Relaxed surfaces of MgZn3Se4 (P-43m)

Miller indices refer to the conventional cell with roughly a = 5.7 Å. A slab's termination, or an adsorbate's site, needn't be the most stable one. Unless it was free, the lattice is the bulk crystal's, which may come from another functional.

A (110) slab (3 Mg, 12 Se and 9 Zn atoms), relaxed in r2SCAN with the first 8 atoms held:
24
Lattice="5.7377 0 0 0 8.1143 0 0 0 24.5132" pbc="T T F"
Se 1.47 4.057 11.217
Se 1.47 0 11.318
Zn 2.869 2.029 11.268
Zn 2.869 6.086 11.268
Zn 0 0 13.296
Se 4.268 1.978 13.296
Mg 0 4.057 13.296
Se 4.268 6.136 13.296
Se 1.483 0 7.022
Se 1.336 4.057 7.098
Zn 2.494 2.054 7.705
Zn 2.494 6.061 7.705
Mg 0.057 0 9.14
Zn 0.049 4.057 9.169
Se 4.312 2.08 9.273
Se 4.312 6.034 9.273
Se 1.496 0 15.264
Zn 2.911 2.027 15.392
Se 1.481 4.057 15.371
Zn 2.911 6.088 15.392
Mg 5.382 0 16.949
Zn 5.329 4.057 16.861
Se 4.149 2.095 17.486
Se 4.149 6.019 17.486

A (100) slab (3 Mg, 12 Se and 9 Zn atoms), relaxed in r2SCAN:
24
Lattice="5.7377 0 0 0 5.7377 0 0 0 31.533" pbc="T T F"
Zn 2.869 0 8.364
Se 4.397 1.638 8.504
Se 1.34 4.1 8.504
Mg 0 0 10
Zn 2.869 2.869 10.039
Se 1.473 1.451 11.501
Se 4.265 4.286 11.501
Zn 2.869 0 12.914
Zn 0 2.869 12.885
Se 4.272 1.476 14.298
Se 1.466 4.261 14.298
Mg 0 0 15.766
Zn 2.869 2.869 15.766
Se 1.476 1.466 17.235
Se 4.261 4.272 17.235
Zn 2.869 0 18.648
Zn 0 2.869 18.619
Se 4.286 1.473 20.032
Se 1.451 4.265 20.032
Mg 0 0 21.533
Zn 2.869 2.869 21.494
Se 1.638 1.34 23.028
Se 4.1 4.397 23.028
Zn 0 2.869 23.169

A (331) slab (8 Mg, 32 Se and 24 Zn atoms), relaxed in r2SCAN with the first 32 atoms held:
64
Lattice="8.1143 0 0 4.0571 17.6847 0 0 0 23.9041" pbc="T T F"
Se 2.079 2.292 9.825
Se 6.035 2.292 9.825
Se 8.114 11.215 9.793
Se 4.057 11.192 9.891
Zn 4.057 3.723 10.163
Mg 8.114 3.723 10.163
Zn 6.086 12.565 10.163
Zn 10.143 12.565 10.163
Se 2.079 7.877 11.142
Se 6.035 7.877 11.142
Se 8.114 16.8 11.109
Se 4.057 16.777 11.207
Zn 2.029 0.465 11.479
Zn 6.086 0.465 11.479
Zn 4.057 9.308 11.479
Mg 8.114 9.308 11.479
Se 4.057 4.7 12.425
Se 8.114 4.677 12.523
Se 6.035 13.462 12.458
Se 10.193 13.462 12.458
Zn 2.029 6.05 12.795
Zn 6.086 6.05 12.795
Zn 4.057 14.892 12.795
Mg 8.114 14.892 12.795
Se 4.057 10.285 13.742
Se 1.978 1.361 13.774
Se 6.136 1.361 13.774
Se 8.114 10.262 13.84
Mg 4.057 2.792 14.111
Zn 8.114 2.792 14.111
Zn 6.086 11.635 14.111
Zn 10.143 11.635 14.111
Se 6.15 8.675 7.062
Se 10.078 8.675 7.062
Se 8.114 17.486 7.108
Se 4.057 17.661 7.083
Mg 4.057 9.72 7.845
Zn 2.063 0.77 7.925
Zn 6.052 0.77 7.925
Zn 8.114 9.619 7.944
Se 4.057 5.407 8.44
Se 8.114 5.502 8.441
Zn 2.047 6.731 8.516
Zn 6.068 6.731 8.516
Se 6.123 14.263 8.495
Se 10.106 14.263 8.495
Zn 8.114 15.582 8.683
Mg 4.057 15.669 8.716
Mg 4.057 7.858 14.077
Zn 8.114 8.126 14.821
Zn 6.092 17.002 14.882
Zn 10.137 17.002 14.882
Se 2.01 6.922 15.231
Se 6.104 6.922 15.231
Se 4.057 15.812 15.229
Se 8.114 15.798 15.348
Zn 1.997 4.702 16.156
Zn 6.117 4.702 16.156
Mg 4.057 13.487 16.199
Zn 8.114 13.492 16.196
Se 8.114 3.468 16.498
Se 6.157 12.255 16.518
Se 10.071 12.255 16.518
Se 4.057 3.587 16.565

A (211) slab (5 Mg, 20 Se and 15 Zn atoms), relaxed in r2SCAN with the first 12 atoms held:
40
Lattice="8.1143 0 0 0 9.9379 0 0 0 26.061" pbc="T T F"
Se 1.978 2.464 11.845
Se 6.136 2.464 11.845
Zn 2.029 0 11.874
Zn 6.086 0 11.874
Zn 0 3.313 13.045
Mg 4.057 3.313 13.045
Se 4.057 5.859 13.045
Se 0 5.777 13.103
Zn 2.029 6.625 14.216
Zn 6.086 6.625 14.216
Se 2.079 9.089 14.187
Se 6.035 9.089 14.187
Se 1.867 9.238 7.032
Se 8.064 2.641 8.215
Se 4.081 2.694 8.198
Zn 1.984 7.312 8.205
Mg 3.715 0.309 8.512
Zn 0.377 0.404 8.657
Se 5.996 5.827 9.295
Zn 2.028 3.139 9.398
Zn 6.06 3.371 9.502
Se 2.068 5.674 9.753
Mg 7.927 6.533 10.692
Zn 4.234 6.559 10.71
Se 4.064 9.065 10.713
Se 8.108 9.127 10.693
Se 0.081 2.52 15.362
Se 4.021 2.472 15.465
Zn 4.072 9.91 15.475
Mg 8.091 9.891 15.506
Zn 6.118 3.424 16.03
Se 2.055 5.699 16.505
Se 6.167 5.778 16.59
Zn 2.026 3.198 16.871
Zn 0.145 6.922 17.195
Mg 4.044 6.98 17.329
Se 4.187 9.366 17.826
Se 8.04 9.102 17.93
Zn 2.017 0.338 18.336
Se 1.804 2.534 19.061

A (110) slab (6 Mg, 24 Se and 18 Zn atoms), relaxed in r2SCAN:
48
Lattice="8.1143 0 0 0 11.4753 0 0 0 26.5922" pbc="T T F"
Se 0 9.951 7.03
Se 4.057 10.138 7.071
Zn 2.072 9.045 7.708
Zn 6.042 9.045 7.708
Mg 0 0.091 9.073
Zn 4.057 0.148 9.085
Se 2.075 1.529 9.077
Se 6.039 1.529 9.077
Se 2.082 7.116 9.218
Se 6.033 7.116 9.218
Mg 0 5.809 9.66
Zn 4.057 5.922 9.821
Se 4.057 9.94 11.098
Zn 2.015 2.634 11.165
Zn 6.1 2.634 11.165
Se 0 9.972 11.206
Se 4.057 4.108 11.31
Zn 2.026 8.593 11.338
Zn 6.089 8.593 11.338
Se 0 4.093 11.416
Mg 4.057 11.347 13.202
Zn 0 11.363 13.228
Se 1.982 1.365 13.305
Se 6.132 1.365 13.305
Se 1.982 7.103 13.287
Se 6.132 7.103 13.287
Zn 0 5.625 13.364
Mg 4.057 5.609 13.391
Se 0 9.83 15.176
Zn 2.026 2.855 15.254
Zn 6.089 2.855 15.254
Se 4.057 9.846 15.282
Se 0 4.234 15.386
Zn 2.015 8.371 15.427
Zn 6.1 8.371 15.427
Se 4.057 4.202 15.494
Zn 4.057 0.185 16.771
Mg 0 0.072 16.932
Se 2.082 1.378 17.374
Se 6.033 1.378 17.374
Mg 0 5.829 17.519
Zn 4.057 5.886 17.507
Se 2.075 7.267 17.515
Se 6.039 7.267 17.515
Zn 2.072 3.307 18.884
Zn 6.042 3.307 18.884
Se 4.057 4.4 19.521
Se 0 4.214 19.562
